Relaxed structures from a DFT study of the gas-phase abstraction IrH(CO)4 + CH3 → Ir(CO)4 + CH4

They can include metastable forms and fragments. Learned potentials proposed many of the starting structures.

A free molecule (4 C, 1 Ir and 4 O atoms, doublet), relaxed in ωB97X-D3(BJ):
9
pbc="F F F"
Ir 0 0 0.001
C 1.425 1.048 0.781
O 2.268 1.668 1.24
C 1.196 -1.246 -0.87
O 1.903 -1.981 -1.384
C -1.212 1.498 -0.157
O -1.929 2.383 -0.25
C -1.409 -1.301 0.247
O -2.242 -2.07 0.392

The reactants' complex (5 C, 4 H, 1 Ir and 4 O atoms, doublet), relaxed in ωB97X-D3(BJ):
14
pbc="F F F"
Ir 0.885 -0.475 -0.534
C -0.864 -1.325 -0.545
O -1.884 -1.832 -0.5
C 0.862 0.135 -2.409
O 0.849 0.488 -3.489
C 2.481 -1.576 -0.68
O 3.411 -2.233 -0.716
C 1.008 1.286 0.28
O 1.073 2.296 0.805
H 0.91 -0.98 1.007
C -2.182 1.053 1.693
H -2.993 0.476 1.245
H -1.543 0.598 2.453
H -2.014 2.089 1.39
